Relaxed structures from a DFT study of these cases:
- tetrakis(ethylmethylamido)hafnium adsorbed on a full inhibitor layer of acetic acid (bound by AcOH + OH* → C2H3O2* + H2O; 6.7 per nm²) on amorphous HfO2 with 6.7 OH per nm²
- the reaction [C2H3O2]* + Hf(NEtMe)4 → NEtMe* + [C2H3O2]Hf(NEtMe)3* (Hf(NEtMe)4 = tetrakis(ethylmethylamido)hafnium) at a full inhibitor layer of acetic acid (bound by AcOH + OH* → C2H3O2* + H2O; 6.7 per nm²) on amorphous HfO2 with 6.7 OH per nm²
- tetrakis(ethylmethylamido)hafnium adsorbed on a full inhibitor layer of acetic acid (bound by AcOH + OH* → C2H3O2* + H2O; 6.7 per nm²), less one molecule per cell, on amorphous HfO2 with 6.7 OH per nm²
- the reaction Hf(NEtMe)4 → HfC12H32N4(H)* (in which the surface's O-H bond parts, with what it took from the surface in brackets; Hf(NEtMe)4 = tetrakis(ethylmethylamido)hafnium) at a full inhibitor layer of acetic acid (bound by AcOH + OH* → C2H3O2* + H2O; 6.7 per nm²), less one molecule per cell, on amorphous HfO2 with 6.7 OH per nm²
- the reaction O-H* + Hf(NEtMe)4 → O-Hf(NEtMe)3* + HNEtMe (Hf(NEtMe)4 = tetrakis(ethylmethylamido)hafnium) at a full inhibitor layer of acetic acid (bound by AcOH + OH* → C2H3O2* + H2O; 6.7 per nm²), less one molecule per cell, on amorphous HfO2 with 6.7 OH per nm²
- the reaction [C2H3O2]* + Hf(NEtMe)4 → NEtMe* + [C2H3O2]Hf(NEtMe)3* (Hf(NEtMe)4 = tetrakis(ethylmethylamido)hafnium) at a full inhibitor layer of acetic acid (bound by AcOH + OH* → C2H3O2* + H2O; 6.7 per nm²), less one molecule per cell, on amorphous HfO2 with 6.7 OH per nm²

They can include metastable forms and reference structures, such as a clean host or a free molecule. Learned potentials proposed many of the starting structures, and made any amorphous part.

A slab (C28H62Hf29N4O71), relaxed in r2SCAN+rVV10 with the first 49 atoms held:
194
Lattice="11.0452 0 0 -0.3012 10.8186 0 0 0 35" pbc="T T F"
H 3.936 6.808 6
O 4.147 7.473 6.655
H 0.503 1.544 7.021
H 2.618 3.776 7.005
O 1.034 0.885 7.479
O 1.971 3.436 7.627
H 6.892 8.544 7.691
O 1.544 9.102 7.87
O 9.528 8.735 8.066
Hf 3.057 7.979 8.209
H 4.377 10.627 8.22
O 2.018 6.307 8.3
O 4.565 9.685 8.311
O 6.901 8.257 8.61
Hf -0.088 9.996 8.559
O 10.165 4.413 8.75
Hf 2.333 1.742 8.914
O 4.261 1.958 8.916
Hf 1.026 4.792 8.981
H 6.879 6.044 8.958
O 9.872 0.572 9.287
O 6.962 5.309 9.578
O 7.571 2.533 9.751
Hf 8.725 8.243 9.782
O 1.72 0.124 9.932
Hf 5.617 9.168 10.042
O 1.548 3.061 10.13
Hf 8.717 4.309 10.109
O 3.958 7.954 10.117
Hf 5.618 2.347 10.356
O 9.403 6.454 10.389
O 10.53 9.066 10.431
O 5.564 0.263 10.567
Hf 8.797 1.012 10.78
O 7.66 9.826 10.836
O 0.983 5.385 10.872
O 5.046 4.194 10.951
O 6.887 7.56 10.973
O 9.74 2.813 11.216
Hf 6.206 5.764 11.69
O 1.466 8.172 11.661
Hf 0.733 10.249 11.7
Hf -0.152 6.857 11.828
Hf 0.517 3.438 11.92
O 7.726 4.499 11.956
O 4.279 2.079 12.061
O 6.846 1.814 12.203
Hf 3.387 7.977 12.179
O 5.192 9.052 12.168
O 9.962 0.155 12.212
O 0.989 1.48 12.333
O 4.174 6.109 12.337
O 10.296 5.021 12.572
O 2.808 10.176 12.558
Hf 5.181 0.302 12.671
Hf 4.025 3.999 12.7
O 9.4 8.084 12.787
Hf 7.402 8.68 12.772
O 2.132 3.856 13.304
O 6.775 6.819 13.453
O 6.676 10.451 13.514
Hf 7.378 3.125 13.659
O 5.633 4.105 13.748
O 0.409 9.864 13.698
Hf 10.673 1.023 13.922
O 0.443 6.824 13.897
O 10.902 3.082 14.167
O 3.032 8.144 14.221
O 8.744 1.685 14.262
O 4.276 0.476 14.546
Hf 10.259 5.096 14.537
Hf 2.219 10.065 14.645
O 8.265 4.651 14.771
Hf 10.151 8.594 14.901
O 7.933 8.714 14.863
O 1.476 1.112 15.056
Hf 7.883 0.079 15.248
Hf 1.72 3.105 15.203
O 6.502 1.815 15.309
O 9.595 10.542 15.293
O 3.553 5.613 15.355
Hf 7.435 6.646 15.374
O 9.446 6.726 15.404
Hf 1.918 6.828 15.355
O 0.905 4.955 15.669
O 1.046 8.631 15.813
O 3.639 2.981 15.95
O 5.637 7.752 16.004
O 5.725 9.975 16.12
Hf 4.859 1.35 16.288
O 6.271 5.173 16.567
C 5.468 8.827 16.627
O 3.008 10.495 16.689
H 8.344 3.063 16.802
Hf 3.992 4.847 17.057
O 9.68 8.67 17.098
O 0.965 2.772 17.235
C 6.589 4.133 17.251
O 8.092 0.408 17.384
O 2.461 6.603 17.446
O 7.877 7.36 17.379
O 5.601 3.407 17.594
C 7.986 3.752 17.569
H 8.624 4.634 17.605
H 0.671 0.115 17.718
C 2.762 0.231 17.736
C 8.852 8.062 17.81
C 4.989 8.747 18.04
O 6.036 0.91 18.088
O 0.33 6.446 18.074
H 4.152 8.056 18.111
H 1.131 9.425 18.129
O 3.346 1.228 18.195
C 7.243 0.624 18.297
C 1.449 3.288 18.268
O 2.487 4.027 18.263
C 1.199 10.499 18.29
C 1.494 6.611 18.372
H 7.995 3.255 18.536
H 4.751 9.715 18.464
H 5.819 8.297 18.594
O 4.677 5.771 18.792
C 9.011 8.144 19.302
H 1.095 10.777 19.337
H 10.904 2.517 19.473
O 6.764 5.343 19.458
C 0.809 3.032 19.593
C 5.67 5.863 19.629
H 9.694 7.339 19.583
H 9.463 9.093 19.586
C 7.692 0.505 19.724
H 8.764 0.675 19.806
C 1.951 6.854 19.78
H 2.52 7.785 19.83
H 8.064 7.977 19.812
H 5.122 2.163 19.927
H 0.668 3.974 20.123
H 2.629 6.055 20.083
H 7.184 10.302 20.055
H 4.263 0.116 20.204
H 1.494 2.419 20.185
H 7.131 1.177 20.371
H 9.517 5.051 20.359
H 1.09 6.905 20.444
H 3.835 3.178 20.585
H 4.75 7.509 20.692
C 4.842 2.776 20.788
H 5.533 3.629 20.796
H 7.745 3.507 20.876
C 5.374 6.638 20.889
C 3.955 10.615 21.246
H 9.263 2.778 21.413
C 9.239 4.932 21.409
H 6.303 6.929 21.377
H 3.193 9.838 21.363
H 4.929 10.175 21.475
C 8.542 3.591 21.62
H 4.833 5.98 21.578
H 8.563 5.751 21.661
H 2.942 1.345 21.957
H 10.143 5.022 22.016
N 4.905 2.07 22.057
C 3.963 0.977 22.17
H 2.915 3.905 22.519
N 7.967 3.409 22.942
H 3.956 0.635 23.211
H 6.445 0.006 23.318
Hf 6.016 3.032 23.457
H 3.532 6.11 23.531
C 2.778 4.096 23.586
H 7.98 0.784 23.732
H 1.744 4.406 23.749
H 9.786 2.712 23.781
H 5.782 6.833 23.872
C 8.971 3.425 23.991
N 5.13 4.815 23.956
C 7.193 0.122 24.107
H 2.933 3.153 24.117
H 9.434 4.413 24.125
C 3.73 5.171 24.079
H 7.026 5.659 24.326
H 7.339 9.962 24.288
C 5.966 5.903 24.434
H 8.528 3.143 24.951
H 3.502 5.4 25.135
N 5.936 1.961 25.195
C 6.565 0.665 25.38
H 5.773 6.126 25.495
H 5.518 10.761 25.751
H 7.335 0.729 26.168
H 4.852 3.392 26.284
C 5.314 2.413 26.425
H 4.535 1.713 26.764
H 6.046 2.499 27.242

A slab (C28H62Hf29N4O71), relaxed in r2SCAN+rVV10 with the first 49 atoms held:
194
Lattice="11.0452 0 0 -0.3012 10.8186 0 0 0 35" pbc="T T F"
H 3.936 6.808 6
O 4.147 7.473 6.655
H 0.503 1.544 7.021
H 2.618 3.776 7.005
O 1.034 0.885 7.479
O 1.971 3.436 7.627
H 6.892 8.544 7.691
O 1.544 9.102 7.869
O 9.528 8.735 8.066
Hf 3.057 7.979 8.209
H 4.377 10.627 8.22
O 2.018 6.307 8.3
O 4.565 9.685 8.311
O 6.901 8.257 8.61
Hf -0.088 9.996 8.559
O 10.165 4.413 8.75
Hf 2.333 1.742 8.914
O 4.261 1.958 8.916
Hf 1.026 4.792 8.981
H 6.879 6.044 8.958
O 9.872 0.572 9.287
O 6.962 5.309 9.578
O 7.571 2.533 9.751
Hf 8.725 8.243 9.782
O 1.72 0.124 9.932
Hf 5.617 9.168 10.042
O 1.548 3.061 10.13
Hf 8.717 4.309 10.109
O 3.958 7.954 10.117
Hf 5.618 2.347 10.356
O 9.403 6.454 10.389
O 10.53 9.066 10.431
O 5.564 0.263 10.567
Hf 8.797 1.012 10.78
O 7.66 9.826 10.836
O 0.983 5.385 10.872
O 5.046 4.194 10.951
O 6.887 7.56 10.973
O 9.74 2.813 11.216
Hf 6.206 5.764 11.69
O 1.466 8.172 11.661
Hf 0.733 10.249 11.7
Hf -0.152 6.857 11.828
Hf 0.517 3.438 11.92
O 7.726 4.499 11.956
O 4.279 2.079 12.061
O 6.846 1.814 12.203
Hf 3.387 7.977 12.179
O 5.192 9.052 12.168
O 9.964 0.153 12.21
O 0.99 1.48 12.33
O 4.175 6.109 12.337
O 10.296 5.022 12.572
O 2.81 10.176 12.561
Hf 5.176 0.301 12.675
Hf 4.027 3.999 12.698
O 9.4 8.083 12.787
Hf 7.401 8.679 12.772
O 2.134 3.86 13.299
O 6.773 6.818 13.452
O 6.673 10.45 13.512
Hf 7.378 3.123 13.659
O 5.633 4.103 13.749
O 0.412 9.862 13.698
Hf 10.674 1.021 13.92
O 0.443 6.826 13.899
O 10.903 3.081 14.16
O 3.033 8.142 14.222
O 8.746 1.683 14.259
Hf 10.259 5.096 14.537
O 4.28 0.475 14.555
Hf 2.221 10.067 14.651
O 8.263 4.651 14.773
Hf 10.151 8.592 14.902
O 7.933 8.714 14.863
O 1.478 1.11 15.047
Hf 7.885 0.077 15.244
Hf 1.723 3.102 15.19
O 6.506 1.814 15.312
O 9.599 10.539 15.293
O 3.551 5.602 15.37
Hf 7.431 6.642 15.374
O 9.444 6.726 15.403
Hf 1.921 6.829 15.357
O 0.906 4.954 15.666
O 1.048 8.633 15.816
O 3.63 2.969 15.967
O 5.64 7.762 15.998
O 5.729 9.984 16.132
Hf 4.871 1.347 16.306
O 6.252 5.173 16.572
C 5.471 8.831 16.629
O 3.002 10.516 16.701
H 8.335 3.058 16.8
Hf 3.968 4.827 17.073
O 9.673 8.658 17.111
O 0.93 2.769 17.195
C 6.578 4.129 17.244
O 8.112 0.418 17.367
O 2.467 6.612 17.447
O 7.875 7.338 17.378
H 0.673 0.122 17.646
O 5.594 3.393 17.585
C 7.978 3.759 17.557
H 8.612 4.644 17.573
C 2.762 0.262 17.748
C 8.859 8.027 17.816
C 4.993 8.741 18.042
O 6.065 0.907 18.113
O 0.33 6.497 18.065
H 4.175 8.029 18.115
O 3.367 1.241 18.217
C 1.342 3.347 18.227
H 1.127 9.475 18.192
C 7.281 0.639 18.294
O 2.41 4.042 18.263
C 1.179 10.559 18.282
C 1.496 6.65 18.367
H 7.996 3.285 18.534
H 4.732 9.704 18.463
H 5.834 8.313 18.598
O 4.672 5.737 18.809
H 1.33 0.086 19.303
C 8.992 8.072 19.313
H 10.783 2.516 19.36
C 0.535 3.246 19.48
O 6.746 5.264 19.492
C 5.665 5.817 19.649
H 9.862 8.654 19.61
C 7.783 0.609 19.708
H 0.102 4.23 19.68
H 9.073 7.049 19.683
H 8.085 8.497 19.747
H 8.785 0.192 19.759
C 1.951 6.903 19.773
H 2.519 7.835 19.816
H 7.796 1.634 20.089
H 2.63 6.108 20.08
H 7.092 0.049 20.341
H 4.543 0.127 20.264
H 5.385 2.179 20.252
H 1.176 2.989 20.322
H 3.991 3.257 20.29
H 1.091 6.958 20.437
H 4.811 7.524 20.667
C 4.802 2.838 20.905
C 5.386 6.625 20.892
H 3.069 9.879 21.044
H 2.595 1.396 21.182
H 5.471 3.668 21.176
C 3.793 10.679 21.222
H 6.32 6.878 21.39
H 9.405 3.234 21.53
H 8.09 4.421 21.572
H 4.79 6.012 21.578
H 2.462 4.212 21.735
C 3.412 1.073 21.851
H 4.575 10.29 21.88
N 4.305 2.181 22.105
H 7.244 2.161 22.181
C 8.696 3.748 22.185
H 0.953 4.91 22.336
C 1.929 4.523 22.635
H 2.815 6.476 22.745
H 2.949 0.782 22.801
C 7.816 2.736 22.916
H 9.279 4.347 22.888
H 1.761 3.633 23.251
H 8.461 2.008 23.44
C 2.716 5.581 23.384
Hf 4.841 3.234 23.745
N 4.026 5.126 23.804
H 4.893 7.062 23.766
N 6.879 3.319 23.86
H 5.314 0.225 24.055
H 2.138 5.914 24.264
C 4.748 6.209 24.448
H 5.74 5.887 24.774
H 8.119 4.711 24.908
C 5.607 0.359 25.101
H 6.507 0.977 25.12
C 7.514 3.807 25.068
H 4.208 6.592 25.329
N 4.055 2.275 25.374
H 8.174 3.045 25.511
H 5.558 10.196 25.505
H 2.637 3.777 25.766
H 6.761 4.056 25.824
H 3.623 0.299 25.923
C 4.482 0.992 25.902
H 2.084 2.132 26.139
C 2.953 2.807 26.154
H 4.8 1.103 26.953
H 3.233 2.944 27.21

A slab (C28H62Hf29N4O71), relaxed in r2SCAN+rVV10 with the first 49 atoms held:
194
Lattice="11.0452 0 0 -0.3012 10.8186 0 0 0 35" pbc="T T F"
H 3.936 6.808 6
O 4.147 7.473 6.655
H 0.503 1.544 7.021
H 2.618 3.776 7.005
O 1.034 0.885 7.479
O 1.971 3.436 7.627
H 6.892 8.544 7.691
O 1.544 9.102 7.87
O 9.528 8.735 8.066
Hf 3.057 7.979 8.209
H 4.377 10.627 8.22
O 2.018 6.307 8.3
O 4.565 9.685 8.311
O 6.901 8.257 8.61
Hf -0.088 9.996 8.559
O 10.165 4.413 8.75
Hf 2.333 1.742 8.914
O 4.261 1.958 8.916
Hf 1.026 4.792 8.981
H 6.879 6.044 8.958
O 9.872 0.572 9.287
O 6.962 5.309 9.578
O 7.571 2.533 9.751
Hf 8.725 8.243 9.782
O 1.72 0.124 9.932
Hf 5.617 9.168 10.042
O 1.548 3.061 10.13
Hf 8.717 4.309 10.109
O 3.958 7.954 10.117
Hf 5.618 2.347 10.356
O 9.403 6.454 10.389
O 10.53 9.066 10.431
O 5.564 0.263 10.567
Hf 8.797 1.012 10.78
O 7.66 9.826 10.836
O 0.983 5.385 10.872
O 5.046 4.194 10.951
O 6.887 7.56 10.973
O 9.74 2.813 11.216
Hf 6.206 5.764 11.69
O 1.466 8.172 11.661
Hf 0.733 10.249 11.7
Hf -0.152 6.857 11.828
Hf 0.517 3.438 11.92
O 7.726 4.499 11.956
O 4.279 2.079 12.061
O 6.846 1.814 12.203
Hf 3.387 7.977 12.179
O 5.192 9.052 12.168
O 9.966 0.154 12.209
O 0.99 1.482 12.331
O 4.174 6.109 12.338
O 10.297 5.022 12.572
O 2.81 10.177 12.559
Hf 5.177 0.301 12.674
Hf 4.026 3.999 12.7
O 9.401 8.083 12.787
Hf 7.4 8.679 12.772
O 2.133 3.856 13.305
O 6.774 6.817 13.451
O 6.674 10.45 13.511
Hf 7.377 3.123 13.66
O 0.412 9.863 13.697
O 5.631 4.102 13.751
Hf 10.675 1.023 13.921
O 0.444 6.825 13.898
O 10.902 3.081 14.166
O 3.032 8.143 14.221
O 8.745 1.684 14.259
Hf 10.259 5.095 14.538
O 4.278 0.476 14.551
Hf 2.22 10.067 14.649
O 8.265 4.649 14.773
Hf 10.15 8.593 14.898
O 7.933 8.713 14.86
O 1.476 1.112 15.052
Hf 7.885 0.078 15.243
Hf 1.721 3.104 15.202
O 6.504 1.815 15.31
O 9.597 10.54 15.289
O 3.552 5.612 15.365
Hf 7.433 6.642 15.375
O 9.444 6.726 15.402
Hf 1.918 6.83 15.357
O 0.905 4.954 15.669
O 1.047 8.633 15.814
O 3.635 2.976 15.963
O 5.636 7.755 15.997
O 5.727 9.979 16.122
Hf 4.865 1.35 16.297
O 6.264 5.171 16.57
C 5.466 8.828 16.622
O 3.003 10.509 16.694
H 8.338 3.057 16.807
Hf 3.982 4.843 17.069
O 9.679 8.665 17.101
O 0.95 2.77 17.226
C 6.585 4.132 17.255
O 8.107 0.407 17.371
O 7.875 7.354 17.373
O 2.454 6.603 17.451
O 5.598 3.402 17.597
C 7.982 3.753 17.571
H 8.62 4.635 17.598
H 0.676 0.137 17.717
C 2.766 0.241 17.75
C 8.859 8.044 17.809
C 4.98 8.746 18.032
O 6.055 0.904 18.093
O 0.317 6.476 18.068
H 4.149 8.047 18.103
H 1.125 9.444 18.138
O 3.363 1.225 18.219
C 7.266 0.618 18.291
C 1.409 3.31 18.259
O 2.459 4.033 18.265
C 1.197 10.519 18.296
C 1.482 6.622 18.373
H 7.994 3.264 18.543
H 4.733 9.713 18.452
H 5.812 8.305 18.591
O 4.681 5.77 18.795
C 8.992 8.105 19.304
H 1.088 10.803 19.342
H 10.852 2.528 19.442
O 6.769 5.337 19.457
C 0.715 3.112 19.566
C 5.682 5.877 19.621
H 9.829 8.736 19.597
C 7.727 0.526 19.715
H 9.137 7.089 19.673
H 8.064 8.475 19.743
H 8.788 0.293 19.77
C 1.935 6.854 19.784
H 2.492 7.792 19.842
H 5.271 2.158 19.973
H 0.482 4.087 19.999
H 2.622 6.061 20.082
H 7.513 1.464 20.229
H 6.843 10.577 20.229
H 4.552 0.034 20.265
H 1.4 2.608 20.252
H 3.872 3.17 20.341
H 1.072 6.891 20.447
C 4.826 2.796 20.743
H 9.464 5.044 20.742
H 4.724 7.514 20.669
H 5.492 3.666 20.847
C 5.407 6.688 20.863
H 7.632 3.528 21.085
H 6.342 7.05 21.288
H 3.222 9.814 21.266
C 3.974 10.609 21.292
H 2.796 1.337 21.512
H 4.941 6.026 21.603
H 9.076 2.816 21.823
C 9.053 4.968 21.751
H 4.858 10.226 21.81
C 8.333 3.632 21.919
H 8.349 5.793 21.884
C 3.735 1.027 22.006
N 4.658 2.139 22.028
H 2.692 4.038 22.092
H 9.871 5.086 22.464
H 3.476 0.772 23.039
H 1.327 4.642 23.046
C 2.357 4.283 23.103
H 3.197 6.264 23.129
N 7.601 3.489 23.164
Hf 5.599 3.152 23.5
H 2.363 3.359 23.689
C 3.247 5.339 23.734
N 4.626 4.921 23.885
H 5.408 6.898 23.886
H 9.292 2.82 24.255
C 8.468 3.548 24.329
H 6.931 0.895 24.379
H 4.611 10.235 24.373
H 8.92 4.539 24.478
C 5.41 5.98 24.498
H 6.454 5.677 24.622
H 2.839 5.617 24.721
C 6.256 0.874 25.25
N 5.386 2.041 25.182
H 7.905 3.312 25.238
H 5.943 9.526 25.3
C 5.227 10.35 25.268
H 5.017 6.252 25.49
H 6.909 0.944 26.137
H 4.578 10.259 26.141
H 4.06 3.204 26.293
C 4.598 2.257 26.374
H 3.853 1.467 26.542
H 5.232 2.303 27.274

A slab (C16H30Hf28O71), relaxed in r2SCAN+rVV10 with the first 49 atoms held:
145
Lattice="11.0452 0 0 -0.3012 10.8186 0 0 0 30" pbc="T T F"
H 3.936 6.808 6
O 4.147 7.473 6.655
H 0.503 1.544 7.021
H 2.618 3.776 7.005
O 1.034 0.885 7.479
O 1.971 3.436 7.627
H 6.892 8.544 7.691
O 1.544 9.102 7.87
O 9.528 8.735 8.066
Hf 3.057 7.979 8.209
H 4.377 10.627 8.22
O 2.018 6.307 8.3
O 4.565 9.685 8.312
O 6.901 8.257 8.61
Hf -0.088 9.996 8.559
O 10.165 4.413 8.75
Hf 2.333 1.742 8.914
O 4.261 1.958 8.916
Hf 1.026 4.792 8.981
H 6.879 6.044 8.958
O 9.872 0.572 9.287
O 6.962 5.309 9.578
O 7.571 2.533 9.751
Hf 8.725 8.243 9.782
O 1.72 0.124 9.932
Hf 5.617 9.168 10.042
O 1.548 3.061 10.13
Hf 8.717 4.309 10.109
O 3.958 7.954 10.117
Hf 5.618 2.347 10.356
O 9.403 6.454 10.389
O 10.53 9.066 10.431
O 5.564 0.263 10.567
Hf 8.797 1.012 10.78
O 7.66 9.826 10.836
O 0.983 5.385 10.872
O 5.046 4.194 10.951
O 6.887 7.56 10.973
O 9.74 2.813 11.216
Hf 6.206 5.764 11.69
O 1.466 8.172 11.661
Hf 0.733 10.249 11.7
Hf -0.152 6.857 11.828
Hf 0.517 3.438 11.92
O 7.726 4.499 11.956
O 4.279 2.079 12.061
O 6.846 1.814 12.203
Hf 3.387 7.977 12.179
O 5.192 9.052 12.168
O 9.963 0.155 12.211
O 0.99 1.481 12.331
O 4.174 6.108 12.337
O 10.297 5.021 12.57
O 2.808 10.177 12.559
Hf 5.178 0.302 12.674
Hf 4.025 3.999 12.7
O 9.399 8.082 12.788
Hf 7.4 8.681 12.772
O 2.132 3.857 13.303
O 6.772 6.818 13.452
O 6.674 10.45 13.514
Hf 7.379 3.123 13.657
O 5.633 4.103 13.749
O 0.411 9.864 13.698
Hf 10.674 1.023 13.921
O 0.442 6.825 13.896
O 10.902 3.082 14.165
O 3.033 8.143 14.221
O 8.746 1.685 14.261
Hf 10.258 5.096 14.536
O 4.279 0.473 14.552
Hf 2.221 10.067 14.65
O 8.264 4.652 14.768
Hf 10.151 8.594 14.901
O 7.932 8.713 14.863
O 1.475 1.112 15.053
Hf 7.884 0.079 15.247
Hf 1.719 3.105 15.2
O 6.504 1.81 15.307
O 9.597 10.54 15.292
O 3.55 5.6 15.354
Hf 7.434 6.646 15.374
O 9.445 6.726 15.406
Hf 1.921 6.828 15.353
O 0.903 4.957 15.67
O 1.046 8.63 15.812
O 3.631 2.971 15.961
O 5.637 7.755 16.006
O 5.73 9.977 16.133
Hf 4.866 1.347 16.301
O 6.271 5.178 16.573
C 5.474 8.826 16.636
O 3.004 10.506 16.697
H 8.351 3.062 16.78
Hf 3.99 4.831 17.057
O 9.672 8.669 17.102
O 0.941 2.774 17.222
C 6.593 4.126 17.237
O 8.104 0.422 17.378
O 2.489 6.624 17.439
O 7.874 7.35 17.382
C 7.991 3.75 17.549
H 0.669 0.111 17.647
O 5.606 3.391 17.564
H 8.625 4.635 17.582
C 2.757 0.246 17.745
C 8.849 8.054 17.812
O 6.047 0.913 18.097
O 0.354 6.513 18.062
H 4.153 8.056 18.111
C 4.999 8.736 18.051
O 3.353 1.227 18.218
C 1.4 3.327 18.247
O 2.451 4.046 18.249
H 1.12 9.451 18.162
C 7.262 0.658 18.293
C 1.175 10.533 18.273
C 1.52 6.664 18.36
H 8.006 3.256 18.516
H 4.774 9.704 18.488
H 5.822 8.261 18.595
O 4.681 5.718 18.812
H 1.329 0.04 19.301
C 8.99 8.125 19.307
H 10.959 2.409 19.477
C 0.68 3.177 19.548
O 6.743 5.207 19.512
H 9.419 7.176 19.635
H 9.654 8.938 19.596
C 7.732 0.631 19.718
C 5.653 5.732 19.681
H 8.815 0.561 19.773
H 0.209 4.137 19.779
C 1.976 6.915 19.766
H 2.604 7.806 19.808
H 8.014 8.224 19.782
H 2.597 6.079 20.087
H 7.366 1.517 20.238
H 6.987 10.582 20.214
H 1.392 2.95 20.34
H 1.114 7.031 20.419
H 4.919 7.451 20.748
C 5.335 6.466 20.964
H 4.573 5.912 21.517
H 6.228 6.556 21.578

A slab (C28H62Hf29N4O71), relaxed in r2SCAN+rVV10 with the first 49 atoms held:
194
Lattice="11.0452 0 0 -0.3012 10.8186 0 0 0 35" pbc="T T F"
H 3.936 6.808 6
O 4.147 7.473 6.655
H 0.503 1.544 7.021
H 2.618 3.776 7.005
O 1.034 0.885 7.479
O 1.971 3.436 7.627
H 6.892 8.544 7.691
O 1.544 9.102 7.869
O 9.528 8.735 8.066
Hf 3.057 7.979 8.209
H 4.377 10.627 8.22
O 2.018 6.307 8.3
O 4.565 9.685 8.311
O 6.901 8.257 8.61
Hf -0.088 9.996 8.559
O 10.165 4.413 8.75
Hf 2.333 1.742 8.914
O 4.261 1.958 8.916
Hf 1.026 4.792 8.981
H 6.879 6.044 8.958
O 9.872 0.572 9.287
O 6.962 5.309 9.578
O 7.571 2.533 9.751
Hf 8.725 8.243 9.782
O 1.72 0.124 9.932
Hf 5.617 9.168 10.042
O 1.548 3.061 10.13
Hf 8.717 4.309 10.109
O 3.958 7.954 10.117
Hf 5.618 2.347 10.356
O 9.403 6.454 10.389
O 10.53 9.066 10.431
O 5.564 0.263 10.567
Hf 8.797 1.012 10.78
O 7.66 9.826 10.836
O 0.983 5.385 10.872
O 5.046 4.194 10.951
O 6.887 7.56 10.973
O 9.74 2.813 11.216
Hf 6.206 5.764 11.69
O 1.466 8.172 11.661
Hf 0.733 10.249 11.7
Hf -0.152 6.857 11.828
Hf 0.517 3.438 11.92
O 7.726 4.499 11.956
O 4.279 2.079 12.061
O 6.846 1.814 12.203
Hf 3.387 7.977 12.179
O 5.192 9.052 12.168
O 9.961 0.165 12.223
O 0.994 1.478 12.285
O 4.186 6.107 12.346
O 10.285 5.04 12.535
O 2.822 10.147 12.597
Hf 5.165 0.296 12.682
Hf 4.015 3.998 12.665
Hf 7.407 8.702 12.75
O 9.411 8.085 12.775
O 2.145 3.887 13.318
O 6.789 6.832 13.415
O 6.661 10.464 13.51
Hf 7.353 3.114 13.659
O 0.414 9.866 13.697
O 5.576 4.075 13.774
Hf 10.718 1.071 13.921
O 0.429 6.834 13.957
O 10.935 3.121 14.097
O 8.758 1.717 14.266
O 2.971 8.004 14.267
Hf 10.185 5.098 14.497
O 4.285 0.419 14.603
O 8.225 4.66 14.726
Hf 2.187 10.089 14.685
O 7.963 8.773 14.811
O 1.554 1.175 14.933
Hf 10.136 8.612 14.88
Hf 7.914 0.091 15.221
Hf 1.772 3.242 15.247
O 6.491 1.816 15.254
Hf 7.409 6.674 15.336
O 9.631 10.583 15.287
O 9.402 6.75 15.398
Hf 1.81 6.775 15.512
O 0.721 4.955 15.708
O 5.61 7.82 15.734
O 3.182 5.122 15.805
O 1.076 8.694 15.841
O 5.733 10.009 16.149
Hf 4.904 1.33 16.305
C 5.309 8.825 16.407
O 3.385 2.671 16.468
O 6.368 5.255 16.499
H 8.286 2.97 16.74
O 0.414 2.631 16.87
O 2.86 10.803 16.864
O 9.577 8.755 17.046
C 6.573 4.174 17.083
H 3.361 8.608 17.213
H 0.554 0.311 17.256
O 7.731 7.508 17.322
O 8.07 0.457 17.378
O 5.55 3.443 17.37
C 7.931 3.702 17.466
H 8.621 4.543 17.506
O 0.264 6.784 17.474
Hf 3.615 4.459 17.646
C 4.393 8.632 17.565
C 8.733 8.168 17.751
O 2.37 6.392 17.874
H 0.715 9.595 17.886
C 2.541 0.233 17.968
C 0.643 3.103 18.007
H 4.583 7.658 17.997
O 5.998 0.878 18.098
C 0.814 10.667 18.07
C 7.228 0.652 18.294
O 1.647 3.837 18.268
C 1.14 6.515 18.294
H 4.477 9.437 18.292
H 7.872 3.24 18.448
O 4.906 5.754 18.639
H 9.953 2.117 18.734
O 3.174 0.782 18.91
H 0.708 0.121 19.04
C 10.738 2.765 19.113
C 8.869 8.253 19.243
C 5.916 6.076 19.399
H 10.306 3.673 19.539
O 6.958 5.437 19.471
H 9.843 8.657 19.505
H 6.005 8.187 19.636
H 8.094 8.907 19.644
C 7.692 0.655 19.719
H 5.34 2.041 19.749
C 0.815 6.33 19.743
H 8.705 7.266 19.677
H 8.709 0.287 19.805
H 5.894 3.688 19.792
H 0.237 2.247 19.906
H 2.441 9.349 19.864
N 3.75 3.388 19.969
H 0.786 5.262 19.95
H -0.155 6.762 19.963
H 7.646 1.681 20.097
H 3.326 5.483 20.103
C 5.151 3.011 20.215
C 5.712 7.319 20.227
H 7.001 0.075 20.333
H 0.77 8.988 20.273
H 1.583 6.76 20.38
H 4.663 7.437 20.495
C 3.348 4.595 20.745
C 1.722 9.343 20.687
Hf 3.262 1.393 21.07
H 2.32 4.454 21.065
H 6.337 7.283 21.117
H 4.196 9.448 21.22
H 9.966 9.925 21.212
H 5.399 2.941 21.281
N 1.613 10.626 21.344
H 2.058 8.571 21.402
H 10.372 0.84 21.54
H 0.854 3.205 21.578
H 5.232 5.145 21.716
N 4.843 0.514 22.045
C 4.185 4.97 21.965
H 5.746 9.616 22.01
C 10.231 10.666 21.967
C 4.679 9.884 22.096
H 6.855 1.105 22.429
H 3.793 5.896 22.393
C 0.635 10.509 22.422
C 1.125 3.041 22.626
N 2.414 2.362 22.676
H 4.135 4.202 22.737
H 9.541 10.545 22.807
C 5.847 1.157 22.87
H 0.741 9.523 22.905
H 5.616 2.209 23.05
H 0.345 2.377 23.038
H 1.752 5.1 23.023
H 1.148 0.43 23.19
H 0.023 4.792 23.224
H 4.232 8.153 23.323
C 1.02 4.372 23.372
C 4.099 9.239 23.351
H 3.033 9.46 23.421
H 5.909 0.686 23.861
H 3.602 1.381 24.105
C 2.815 2.13 24.055
H 4.585 9.605 24.257
H 1.163 4.239 24.445
H 3.179 3.043 24.548
H 1.97 1.762 24.66
